Relaxed surfaces of FeCo6 (R-3)

Miller indices refer to the conventional cell with roughly a = 6.6 Å, c = 6.1 Å. A slab's termination, or an adsorbate's site, needn't be the most stable one. Unless it was free, the lattice is the bulk crystal's, which may come from another functional.

A (21-31) slab (36 Co and 6 Fe atoms, net moment 82 μB), relaxed in r2SCAN:
42
Lattice="4.3154 0 0 2.1517 8.7237 0 0 0 24.344" pbc="T T F"
Fe 4.246 0 7.012
Co 4.307 2.513 7.122
Co 2.178 3.746 7.132
Co 4.314 4.995 7.125
Co 2.101 1.274 7.174
Co 2.15 6.214 7.173
Co 4.266 7.454 7.156
Co 2.861 0.002 9.113
Co 0.696 1.224 9.137
Co 2.872 2.468 9.121
Fe 5.033 3.739 9.071
Co 2.874 5.011 9.131
Co 5.028 6.252 9.116
Co 2.882 7.496 9.118
Co 3.598 1.256 11.142
Co 1.451 2.492 11.147
Co 3.578 3.74 11.144
Co 1.441 0.016 11.166
Co 1.429 4.97 11.165
Co 3.59 6.215 11.152
Fe 5.75 7.477 11.156
Co 2.157 1.225 13.178
Fe 4.315 2.488 13.188
Co 2.159 3.75 13.192
Co 4.321 4.995 13.179
Co 2.172 6.225 13.2
Co 4.299 7.473 13.197
Co 2.152 8.709 13.202
Co 2.902 0.017 15.207
Co 0.737 1.239 15.231
Co 2.868 2.469 15.226
Co 5.037 3.713 15.229
Co 2.876 4.954 15.213
Co 2.878 7.497 15.223
Fe 5.033 6.226 15.273
Co 1.484 2.511 17.188
Co 3.599 3.751 17.171
Co 1.436 4.97 17.219
Co 3.572 6.219 17.212
Co 5.758 7.452 17.222
Co 3.649 8.691 17.17
Fe 3.668 1.241 17.332

A (0001) slab (36 Co and 6 Fe atoms, net moment 82.2 μB), relaxed in r2SCAN:
42
Lattice="6.5906 0 0 3.2953 5.7076 0 0 0 24.3438" pbc="T T F"
Fe 0 0 6.992
Co 6.117 2.445 7.134
Co 8.005 4.075 7.134
Co 5.65 4.895 7.134
Co 4.203 0.799 7.159
Co 1.886 1.668 7.159
Co 3.797 3.241 7.159
Co 2.804 0.553 9.113
Co 7.074 1.338 9.117
Co 4.71 2.152 9.113
Co 2.372 3.003 9.113
Fe 6.591 3.805 9.099
Co 4.212 4.62 9.117
Co 8.485 5.458 9.117
Co 1.414 0.253 11.141
Co 5.664 1.098 11.141
Co 2.808 4.356 11.141
Fe 3.295 1.903 11.155
Co 7.515 2.706 11.159
Co 5.177 3.554 11.159
Co 7.08 5.155 11.159
Fe 0 0 13.189
Co 4.222 0.805 13.202
Co 1.881 1.649 13.202
Co 6.101 2.455 13.184
Co 3.783 3.254 13.202
Co 8.005 4.056 13.184
Co 5.666 4.904 13.184
Co 2.811 0.565 15.227
Co 7.082 1.35 15.231
Co 4.696 2.152 15.227
Co 2.379 2.991 15.227
Fe 6.591 3.805 15.244
Co 4.219 4.607 15.231
Co 8.471 5.458 15.231
Co 1.41 0.235 17.184
Co 5.683 1.104 17.184
Co 7.531 2.715 17.21
Co 5.176 3.535 17.21
Co 2.794 4.37 17.184
Co 7.064 5.165 17.21
Fe 3.295 1.903 17.351

A (3-2-12) slab (36 Co and 6 Fe atoms, net moment 83.8 μB), relaxed in r2SCAN:
42
Lattice="5.5727 0 0 -1.1108 7.799 0 0 0 22.9856" pbc="T T F"
Co 2.222 1.102 7.123
Co 4.448 2.233 7.114
Co 1.109 3.331 7.126
Co 3.315 4.446 7.131
Fe 0.001 5.577 7.055
Co 2.252 6.681 7.132
Co 5.568 0.011 7.156
Co 3.893 0.556 8.828
Co 0.538 1.681 8.835
Co -0.544 3.893 8.839
Co 3.889 6.103 8.838
Co 0.577 7.249 8.829
Fe 2.795 2.782 8.874
Co 1.662 5.022 8.853
Co 2.242 1.095 10.619
Co 4.461 2.238 10.638
Co 1.097 3.332 10.613
Co 3.361 4.477 10.607
Co 0.004 5.564 10.594
Co 2.214 6.688 10.599
Fe 4.46 7.794 10.606
Co 2.787 2.776 12.348
Co 3.888 0.537 12.379
Co 0.579 1.683 12.373
Co 5.006 3.919 12.366
Fe 1.677 5.019 12.38
Co 3.923 6.125 12.387
Co 0.561 7.249 12.392
Co 2.219 1.121 14.147
Fe 4.453 2.232 14.111
Co 2.248 6.71 14.147
Co -1.097 7.792 14.133
Co 1.137 3.333 14.15
Co 3.356 4.458 14.157
Co -0.012 5.564 14.156
Co 1.681 5.003 15.83
Co 3.933 0.568 15.855
Co 0.567 1.684 15.86
Co 2.801 2.781 15.872
Co -0.546 3.912 15.863
Co 3.885 6.132 15.854
Fe 0.564 7.237 15.931

A (32-51) slab (48 Co and 8 Fe atoms, net moment 110.1 μB), relaxed in r2SCAN with the first 22 atoms held:
56
Lattice="4.3154 0 0 -0.7292 13.8598 0 0 0 24.1889" pbc="T T F"
Co 2.892 7.094 10.183
Co 0.695 8.333 10.359
Co 2.868 9.55 10.56
Co 0.713 10.779 10.717
Fe 2.869 12.028 10.911
Co 0.709 13.277 11.105
Co 3.599 0.646 11.262
Co 1.457 1.863 11.463
Co 3.576 3.103 11.639
Co 1.433 4.319 11.841
Co 3.594 5.548 11.998
Fe 1.434 6.797 12.191
Co 3.59 8.047 12.385
Co 1.435 9.276 12.542
Co 3.609 10.492 12.744
Co 1.412 11.732 12.919
Co 3.585 12.949 13.121
Co 2.16 0.318 13.278
Fe 0 1.567 13.472
Co 2.155 2.816 13.665
Co 0.001 4.045 13.822
Co 2.174 5.262 14.024
Fe 0.063 0.127 7.2
Co 2.177 1.334 7.396
Co 0.02 2.56 7.486
Co 2.197 3.783 7.663
Co 0.024 4.983 7.847
Co 2.177 6.178 8.073
Co -0.013 7.393 8.24
Fe 2.126 8.67 8.295
Co -0.024 9.88 8.62
Co 2.17 11.122 8.737
Co 0.012 12.304 8.883
Co 2.104 13.531 9.012
Co 0.692 0.896 9.322
Co 2.864 2.138 9.463
Fe 0.72 3.396 9.592
Co 2.879 4.643 9.819
Co 0.721 5.878 9.992
Co -0.016 6.468 14.196
Co 2.152 7.706 14.394
Co -0.004 8.928 14.554
Fe 2.171 10.197 14.773
Co 0.013 11.489 14.9
Co 2.182 12.732 15.167
Co 0.719 0.075 15.342
Co 2.861 1.283 15.449
Co 0.709 2.493 15.616
Co 2.901 3.724 15.759
Fe 0.753 4.946 16.097
Co 2.891 6.215 16.142
Co 0.7 7.422 16.307
Co 2.847 8.627 16.532
Co 0.672 9.844 16.663
Co 2.834 11.103 16.852
Co 0.686 12.206 16.952

A (31-42) slab (48 Co and 8 Fe atoms, net moment 110.3 μB), relaxed in r2SCAN with the first 22 atoms held:
56
Lattice="4.3154 0 0 -1.4465 12.6264 0 0 0 25.1874" pbc="T T F"
Co 3.576 4.345 10.479
Co 1.457 3.111 10.688
Co 3.599 1.891 10.866
Co 1.438 0.673 11.091
Fe 2.152 12.05 11.286
Co -0.004 10.801 11.482
Co 2.151 9.583 11.706
Co -0.023 8.362 11.884
Co 2.174 7.128 12.094
Co 0.001 5.907 12.272
Co 2.155 4.689 12.496
Fe 0 3.44 12.692
Co 2.16 2.191 12.887
Co -0.001 0.973 13.111
Co 0.695 12.379 13.289
Co 2.892 11.145 13.499
Co 0.718 9.924 13.677
Co 2.873 8.706 13.901
Fe 0.717 7.457 14.097
Co 2.877 6.208 14.293
Co 0.716 4.989 14.517
Co 2.858 3.769 14.695
Fe -1.322 12.5 7.219
Co 0.781 11.283 7.393
Co 2.919 10.07 7.583
Co 0.757 8.864 7.695
Co 2.939 7.662 7.93
Co 0.757 6.462 8.115
Fe 0.7 3.986 8.399
Co 2.871 5.26 8.362
Co 2.856 2.784 8.729
Co 0.705 1.577 8.907
Co 2.824 0.365 8.991
Co -0.72 11.749 9.325
Co 1.417 10.513 9.486
Co -0.728 9.29 9.701
Fe 1.427 8.034 9.851
Co -0.734 6.781 10.091
Co 1.413 5.551 10.294
Co 0.731 2.546 14.899
Co 2.901 1.341 15.08
Co 0.731 0.107 15.294
Fe 1.447 11.491 15.515
Co -0.685 10.222 15.678
Co 1.472 8.985 15.885
Co -0.701 7.732 16.169
Co 3.577 5.327 16.437
Co 1.42 6.531 16.355
Co 1.452 4.108 16.636
Co 1.459 1.628 17.013
Fe 3.627 2.897 16.978
Co 3.578 0.422 17.263
Co -0.051 11.854 17.448
Co 2.134 10.625 17.623
Co -0.042 9.384 17.777
Co 2.12 8.261 17.955

A (32-51) slab (48 Co and 8 Fe atoms, net moment 110.1 μB), relaxed in r2SCAN with the first 22 atoms held:
56
Lattice="4.3154 0 0 -0.7292 13.8598 0 0 0 24.181" pbc="T T F"
Co -0.004 8.947 10.165
Fe 2.152 10.196 10.359
Co -0.008 11.446 10.552
Co 2.153 12.674 10.709
Co 0.74 0.031 10.911
Co 2.858 1.271 11.087
Co 0.716 2.488 11.288
Co 2.877 3.716 11.445
Fe 0.717 4.966 11.639
Co 2.873 6.215 11.833
Co 0.718 7.444 11.99
Co 2.892 8.661 12.191
Co 0.695 9.9 12.367
Co 2.868 11.117 12.569
Co 0.713 12.346 12.726
Fe 2.869 13.595 12.919
Co 1.438 0.985 13.113
Co 3.599 2.213 13.27
Co 1.457 3.43 13.472
Co 3.576 4.67 13.647
Co 1.433 5.886 13.849
Co 3.594 7.115 14.006
Co 1.576 1.997 7.257
Co 3.699 3.178 7.323
Co 1.497 4.379 7.565
Co 3.614 5.607 7.691
Fe 1.43 6.86 7.734
Co 3.577 8.062 8.072
Co 1.442 9.293 8.214
Co 3.619 10.495 8.408
Co 1.44 11.701 8.58
Co 3.586 12.906 8.766
Co 2.125 0.258 8.868
Fe -0.073 1.505 8.992
Co 2.113 2.784 9.311
Co -0.034 4.032 9.441
Co 2.165 5.281 9.643
Co -0.015 6.5 9.806
Co 2.139 7.708 9.998
Fe 1.434 8.364 14.237
Co 3.597 9.627 14.391
Co 1.457 10.856 14.555
Co 3.636 12.07 14.734
Co 1.439 13.315 14.892
Co 0.054 0.716 15.168
Co 2.212 1.93 15.27
Fe 0.043 3.143 15.569
Co 2.173 4.404 15.598
Co -0.023 5.624 15.767
Co 2.133 6.815 15.988
Co -0.049 8.027 16.163
Co 2.132 9.221 16.361
Co -0.006 10.453 16.491
Fe 2.123 11.66 16.754
Co -0.084 12.964 16.841
Co 2.804 0.217 16.934

A (32-51) slab (48 Co and 8 Fe atoms, net moment 110.2 μB), relaxed in r2SCAN:
56
Lattice="4.3154 0 0 -0.7292 13.8598 0 0 0 24.2068" pbc="T T F"
Co 3.533 1.744 7.224
Co 1.417 2.819 7.438
Co 3.543 4.064 7.614
Fe 1.366 5.311 7.623
Co 3.537 6.52 7.938
Co 1.432 7.733 8.028
Co 3.641 8.937 8.2
Co 1.475 10.151 8.359
Co 3.635 11.339 8.555
Co 1.463 12.566 8.696
Fe -0.718 13.806 8.759
Co 2.101 1.177 9.05
Co -0.065 2.419 9.321
Co 2.106 3.671 9.533
Co -0.053 4.907 9.708
Co 2.121 6.111 9.855
Co -0.003 7.356 10.021
Fe 2.176 8.622 10.121
Co 0.026 9.883 10.338
Co 2.187 11.122 10.48
Co 0.044 12.361 10.647
Co 2.161 13.574 10.86
Co 0.708 0.916 11.106
Co 2.837 2.134 11.309
Fe 0.67 3.382 11.537
Co 2.838 4.633 11.717
Co 0.699 5.872 11.866
Co 2.876 7.091 12.024
Co 0.71 8.336 12.182
Co 2.887 9.554 12.341
Co 0.748 10.794 12.49
Fe 2.916 12.045 12.67
Co 0.749 13.293 12.897
Co 3.608 0.651 13.101
Co 1.425 1.853 13.347
Co 3.542 3.066 13.56
Co 1.399 4.305 13.727
Co 3.56 5.544 13.869
Fe 1.41 6.805 14.086
Co 3.589 8.071 14.186
Co 1.465 9.316 14.351
Co 3.64 10.519 14.499
Co 1.48 11.756 14.674
Co -0.664 13.007 14.886
Co 2.215 0.39 15.157
Fe -0.011 1.621 15.448
Co 2.123 2.86 15.511
Co -0.048 4.088 15.652
Co 2.112 5.276 15.848
Co -0.055 6.49 16.007
Co 2.154 7.694 16.179
Co 0.049 8.907 16.269
Fe 2.22 10.116 16.583
Co 0.043 11.363 16.593
Co 2.17 12.607 16.769
Co 0.053 13.683 16.983

A (31-42) slab (48 Co and 8 Fe atoms, net moment 110.3 μB), relaxed in r2SCAN:
56
Lattice="4.3154 0 0 -1.4465 12.6264 0 0 0 25.1735" pbc="T T F"
Co 1.606 2.967 7.26
Co 3.734 1.787 7.353
Co 1.5 0.586 7.606
Fe 2.169 11.932 7.6
Co -0.006 10.755 7.937
Co 2.159 9.543 8.158
Co 0.008 8.363 8.313
Co 2.186 7.154 8.506
Co -0.013 5.952 8.67
Co 2.102 4.737 8.86
Fe -0.08 3.505 8.985
Co 2.12 2.23 9.329
Co -0.04 0.987 9.502
Co 0.71 12.376 9.697
Co 2.893 11.174 9.851
Co 0.723 9.934 10.072
Co 2.888 8.724 10.291
Fe 0.733 7.451 10.436
Co 2.883 6.207 10.663
Co 0.705 4.98 10.89
Co 2.852 3.779 11.067
Co 0.719 2.546 11.281
Co 2.883 1.318 11.481
Co 0.734 0.095 11.688
Fe 1.456 11.464 11.883
Co -0.713 10.229 12.082
Co 1.438 8.998 12.303
Co -0.733 7.782 12.484
Co 1.45 6.555 12.69
Co 3.595 5.339 12.87
Co 1.43 4.108 13.091
Fe 3.577 2.873 13.291
Co 1.429 1.616 13.485
Co 3.597 0.392 13.693
Co -0.002 11.791 13.893
Co 2.18 10.558 14.107
Co 0.012 9.357 14.284
Co 2.15 8.13 14.511
Fe -0.016 6.886 14.738
Co 2.145 5.613 14.882
Co -0.006 4.403 15.101
Co 2.139 3.163 15.323
Co 0.007 1.961 15.476
Co 2.204 0.724 15.671
Co 2.912 12.107 15.844
Fe 0.798 10.832 16.188
Co 2.931 9.6 16.314
Co 0.73 8.385 16.503
Co 2.846 7.183 16.668
Co 0.709 5.974 16.86
Co 2.874 4.793 17.015
Co 0.724 3.582 17.236
Co 0.663 1.124 17.567
Fe 2.864 2.405 17.574
Co 1.299 12.55 17.82
Co -0.889 11.369 17.914

A (14-50) slab (54 Co and 9 Fe atoms, net moment 125.8 μB), relaxed in r2SCAN:
63
Lattice="6.1071 0 0 -2.0357 10.0673 0 0 0 24.1345" pbc="T T F"
Co 4.249 1.348 7.199
Fe 2.112 2.862 7.22
Co -0.097 4.327 7.157
Co 2.085 7.139 7.207
Co 0.086 8.572 7.238
Co -1.922 9.996 7.246
Co 4.057 5.755 7.255
Co 2.063 0.726 8.301
Co 0.016 2.182 8.3
Co 4.098 3.616 8.303
Co 2.033 5.019 8.317
Fe -0.017 6.445 8.292
Co 4.03 7.906 8.299
Co 2.015 9.36 8.298
Fe 6.101 0.024 9.583
Co 4.054 1.454 9.56
Co 2.024 2.862 9.606
Co 0.01 4.294 9.559
Co 4.044 5.77 9.602
Co 2.026 7.214 9.567
Co -0.004 8.637 9.591
Co 2.048 0.742 10.802
Co 0.008 2.17 10.835
Fe 4.059 3.613 10.812
Co 2.001 5.037 10.794
Co -0.028 6.457 10.815
Co 4.072 7.9 10.81
Co 2.019 9.371 10.814
Co 4.086 1.422 12.049
Co -0.007 8.624 12.037
Co 2.021 2.892 12.085
Co 0.005 4.333 12.059
Co 4.078 5.758 12.098
Fe 2.036 7.191 12.067
Co 4.066 10.049 12.075
Fe 2.049 0.701 13.322
Co -0.008 2.145 13.3
Co 4.059 3.572 13.333
Co 2.052 5.011 13.32
Co -0.001 6.482 13.325
Co 4.1 7.925 13.319
Co 2.071 9.344 13.34
Co 4.084 1.453 14.529
Co 4.075 5.744 14.544
Co 0.027 8.612 14.533
Co 6.097 0.021 14.576
Co 2.053 2.861 14.575
Fe 0.006 4.291 14.552
Co 2.045 7.168 14.567
Co 2.009 0.699 15.832
Co -0.016 2.133 15.834
Co 4.044 3.588 15.834
Co 2.057 5.022 15.837
Co 0.042 6.476 15.836
Fe 4.088 7.936 15.843
Co 2.039 9.363 15.817
Fe 3.996 1.453 16.914
Co 1.859 2.966 16.936
Co -0.114 4.386 16.888
Co 3.985 5.809 16.896
Co 1.986 7.243 16.927
Co 0.014 8.627 16.88
Co -1.938 10.055 16.977

A (21-34) slab (54 Co and 9 Fe atoms, net moment 126 μB), relaxed in r2SCAN:
63
Lattice="4.3154 0 0 -1.4345 14.2387 0 0 0 24.146" pbc="T T F"
Fe 0.005 0.042 7.205
Co 2.766 2.133 7.167
Co 1.391 4.15 7.242
Co -0.064 6.159 7.242
Co 2.829 8.134 7.233
Co 0.063 12.117 7.182
Co 1.437 10.145 7.254
Co 2.155 12.209 8.249
Co 0.754 2.014 8.308
Fe 3.607 4.03 8.322
Co 2.137 6.083 8.317
Co 0.68 8.138 8.279
Co -0.732 10.207 8.289
Co 0.724 14.22 8.331
Co 0.007 12.21 9.536
Co -0.002 0.02 9.587
Co 2.888 2.004 9.558
Co 1.442 4.052 9.625
Co 0.017 6.09 9.601
Fe 2.866 8.136 9.587
Co 1.425 10.154 9.582
Co 0.724 2.041 10.794
Co 3.591 4.081 10.842
Co 2.162 6.081 10.831
Co 0.714 8.119 10.849
Co -0.681 10.168 10.814
Fe 2.174 12.203 10.78
Co 0.709 14.231 10.808
Fe 2.881 2.037 12.073
Co 1.413 4.075 12.085
Co -0.005 6.116 12.07
Co 2.87 8.16 12.088
Co 1.458 10.152 12.058
Co 0.017 12.196 12.076
Co -1.401 14.237 12.061
Co 3.618 4.081 13.338
Co 0.693 8.144 13.332
Co -0.702 10.193 13.297
Co 2.165 12.231 13.314
Co 0.736 14.231 13.304
Co 0.723 2.032 13.352
Fe 2.154 6.108 13.366
Co 0.004 0.021 14.521
Co -0.005 12.222 14.545
Co 2.874 2.069 14.588
Co 1.448 4.053 14.559
Co 0.005 6.102 14.61
Co 2.902 8.158 14.564
Fe 1.461 10.176 14.559
Fe 2.155 0.043 15.824
Co 0.692 2.059 15.838
Co 3.603 4.091 15.815
Co 2.19 12.229 15.829
Co 2.172 6.103 15.896
Co 0.744 8.105 15.857
Co -0.668 10.174 15.867
Fe 1.442 4.031 16.941
Co 2.89 8.167 16.892
Co 1.498 10.178 16.913
Co 0.076 12.153 16.904
Co -1.379 14.161 16.904
Co 2.996 1.94 16.979
Co -0.051 6.195 16.964

A (10-14) slab (42 Co and 7 Fe atoms, net moment 96.6 μB), relaxed in r2SCAN with the first 19 atoms held:
49
Lattice="6.5906 0 0 0 7.8777 0 0 0 24.2441" pbc="T T F"
Co 4.225 3.925 10.24
Co 1.88 4.736 10.457
Co 6.105 5.521 10.641
Co 3.78 6.292 10.874
Co 1.415 7.077 11.057
Co 5.661 0.011 11.274
Fe 3.295 0.786 11.495
Co 0.93 1.561 11.715
Co 5.176 2.372 11.932
Co 2.81 3.157 12.116
Co 0.485 3.928 12.348
Co 4.71 4.713 12.532
Co 2.365 5.525 12.749
Fe 0 6.3 12.97
Co 4.225 7.074 13.19
Co 1.88 0.008 13.407
Co 6.105 0.793 13.591
Co 3.78 1.564 13.823
Co 1.415 2.349 14.007
Fe 0.141 0.049 7.28
Co 4.197 0.94 7.395
Co 1.935 1.686 7.622
Co 6.151 2.391 7.735
Co 3.821 3.18 8.023
Co 1.424 3.981 8.16
Co 5.7 4.745 8.344
Fe 3.314 5.549 8.46
Co 0.932 6.263 8.809
Co 5.174 7.088 8.944
Co 2.796 7.865 9.078
Co 0.495 0.76 9.448
Co 4.705 1.532 9.59
Co 2.355 2.374 9.828
Fe 6.579 3.144 9.99
Co 5.688 3.133 14.212
Fe 3.329 3.955 14.465
Co 0.947 4.722 14.623
Co 5.185 5.555 14.849
Co 2.813 6.345 15.14
Co 0.478 7.104 15.326
Co 4.668 7.863 15.498
Co 2.364 0.792 15.645
Fe 6.543 1.497 15.998
Co 4.187 2.336 16.077
Co 1.854 3.105 16.255
Co 6.022 3.902 16.42
Co 3.695 4.735 16.689
Co 1.316 5.363 16.79
Co 5.647 6.205 17.001
